Relaxed surfaces of Ni5As4S2 (P-3m1)

Miller indices refer to the conventional cell with roughly a = 3.5 Å, c = 15.0 Å. A slab's termination, or an adsorbate's site, needn't be the most stable one. Unless it was free, the lattice is the bulk crystal's, which may come from another functional.

A (0001) slab (4 As, 5 Ni and 2 S atoms), relaxed in r2SCAN:
11
Lattice="3.5562 0 0 -1.7781 3.0797 0 0 0 26.1205" pbc="T T F"
S 1.778 1.027 6.987
Ni 0 0 7.994
As 0 2.053 9.218
Ni 0 0 10.528
As 1.778 1.027 11.802
Ni 0 0 13.06
As 0 2.053 14.319
Ni 0 0 15.592
As 1.778 1.027 16.903
Ni 0 0 18.126
S 0 2.053 19.133
